Relaxed structures from a DFT study of P on C's site next to interstitial H in SiC (P63mc); 4H polytype, on the hexagonal site of C

They can include metastable forms, forms that only their symmetry keeps from distorting, and reference structures, such as a clean host or a free molecule. Many lattices were held, and may come from another functional. Learned potentials proposed many of the starting structures, and made any amorphous part.

A supercell with the defect (79 C, 1 H, 1 P and 80 Si atoms, charge +1, net moment 1 μB), relaxed in HSE06:
161
Lattice="-6.1558 10.6622 0 7.6948 -2.6655 -10.0772 -12.3116 -5.3311 0" pbc="T T T"
Si 0.004 -5.327 -10.072
Si -4.621 -2.672 -10.074
Si -1.53 -2.667 -10.074
Si -6.158 -0.001 -10.074
Si -3.079 -0.004 -10.072
Si -7.7 2.664 -10.074
Si -4.619 2.665 -10.071
Si -1.537 2.664 -10.074
Si 1.546 2.665 -10.073
Si -3.076 5.332 -10.076
C -6.191 -5.312 -8.251
C -3.057 -5.298 -8.251
C -10.792 2.634 -8.254
C -7.7 -2.663 -8.193
C -4.62 -2.666 -8.18
C -1.53 -2.661 -8.185
C 1.542 -2.663 -8.189
C 4.616 -2.664 -8.188
C -9.237 0.003 -8.19
C -6.158 0.001 -8.185
C -3.08 -0.001 -8.185
C 0 0.003 -8.19
C 3.073 0.003 -8.195
C -7.696 2.666 -8.183
C -4.618 2.667 -8.184
C -1.54 2.663 -8.188
C 1.54 2.665 -8.186
C -6.155 5.336 -8.184
C -3.076 5.332 -8.188
C 0 5.327 -8.188
Si -4.623 -6.216 -7.844
Si 0.006 -3.552 -7.556
Si -6.166 -3.549 -7.573
Si -3.071 -3.541 -7.57
Si -7.699 -0.887 -7.563
Si -4.62 -0.887 -7.557
Si -1.537 -0.883 -7.561
Si 1.535 -0.887 -7.564
Si 4.605 -0.886 -7.576
Si -9.24 1.783 -7.563
Si -6.157 1.777 -7.557
Si -3.08 1.775 -7.558
Si 0 1.777 -7.56
Si 3.075 1.777 -7.562
Si -7.7 4.445 -7.562
Si -4.615 4.444 -7.559
Si -1.541 4.437 -7.562
Si 1.539 4.44 -7.56
Si -3.08 7.108 -7.561
Si -0.009 7.097 -7.572
H -9.484 3.697 -6.601
C -7.739 -6.222 -5.668
C -9.237 -3.555 -5.664
C -6.175 -3.525 -5.667
C -3.046 -3.504 -5.664
C -10.773 -0.897 -5.663
C -7.69 -0.894 -5.666
C -4.62 -0.89 -5.663
C -1.535 -0.869 -5.666
C 1.523 -0.888 -5.667
C -12.34 1.726 -5.665
C -6.157 1.776 -5.663
C -3.084 1.77 -5.665
C -0.001 1.779 -5.666
P -10.739 4.425 -5.68
C -4.593 4.441 -5.664
C -1.546 4.422 -5.667
C -6.145 7.115 -5.66
C -3.075 7.108 -5.666
C -9.214 1.721 -5.65
C -7.629 4.454 -5.649
Si -4.614 -2.656 -5.034
Si -7.711 -2.646 -5.04
Si -1.508 -2.625 -5.039
Si -9.218 -0.041 -5.033
Si -6.154 0.001 -5.039
Si -3.082 0.001 -5.043
Si -0.003 0.01 -5.044
Si 3.04 0.004 -5.04
Si -7.684 2.661 -5.027
Si -4.614 2.664 -5.043
Si -1.546 2.654 -5.045
Si 1.535 2.662 -5.043
Si -6.099 5.342 -5.031
Si -3.065 5.33 -5.042
Si -0.017 5.286 -5.04
Si -4.609 8.001 -5.041
Si -1.546 7.989 -5.034
Si -6.368 -5.213 -4.946
Si -10.781 2.406 -4.935
Si -9.008 5.469 -4.935
C -10.771 -2.667 -3.152
C -7.693 -2.668 -3.15
C -6.156 -0.002 -3.15
C -3.082 -0.004 -3.155
C -0.001 -0.001 -3.155
C -4.62 2.663 -3.156
C -1.544 2.661 -3.158
C -3.072 5.333 -3.155
C -4.61 7.997 -3.154
C -9.236 -5.331 -3.149
C -4.615 -2.666 -3.149
C -12.311 -0.008 -3.149
C -9.232 -0.007 -3.145
C -10.775 2.632 -3.095
C -13.85 2.663 -3.148
C -7.692 2.664 -3.144
C -12.33 5.339 -3.103
C -9.205 5.347 -3.095
C -6.143 5.335 -3.142
C -7.689 7.999 -3.15
Si -10.775 -4.443 -2.527
Si -7.717 -4.43 -2.485
Si -12.315 -1.784 -2.53
Si -9.228 -1.779 -2.524
Si -6.155 -1.775 -2.517
Si -3.073 -1.775 -2.519
Si -13.848 0.883 -2.517
Si -10.772 0.853 -2.48
Si -7.691 0.885 -2.516
Si -4.616 0.888 -2.523
Si -1.544 0.886 -2.535
Si -12.322 3.544 -2.502
Si -9.221 3.547 -2.505
Si -15.39 3.555 -2.517
Si -6.149 3.556 -2.517
Si -3.083 3.556 -2.536
Si -10.769 6.233 -2.504
Si -7.663 6.235 -2.482
Si -4.604 6.223 -2.517
Si -6.148 8.883 -2.53
C -10.773 -4.442 -0.633
C -12.314 -1.777 -0.639
C -9.217 -1.77 -0.638
C -6.152 -1.777 -0.622
C -13.847 0.888 -0.621
C -10.771 0.876 -0.6
C -7.691 0.89 -0.622
C -4.616 0.889 -0.626
C -1.544 0.887 -0.643
C -15.388 3.556 -0.621
C -12.311 3.553 -0.615
C -9.234 3.552 -0.617
C -6.157 3.557 -0.624
C -3.092 3.563 -0.647
C -13.857 6.224 -0.604
C -10.772 6.22 -0.616
C -7.685 6.222 -0.603
C -4.612 6.222 -0.623
C -9.23 8.884 -0.623
C -6.153 8.87 -0.643
Si -10.755 -2.651 -0.052
Si -0.006 -0.023 -0.054
Si -1.563 2.675 -0.057
Si -6.154 0 -0.002
Si -3.079 -0.001 -0.008
Si -7.693 2.666 0
Si -4.622 2.666 -0.009
Si -3.08 5.332 -0.007
Si -7.692 7.996 0.001
Si -4.616 7.995 -0.003
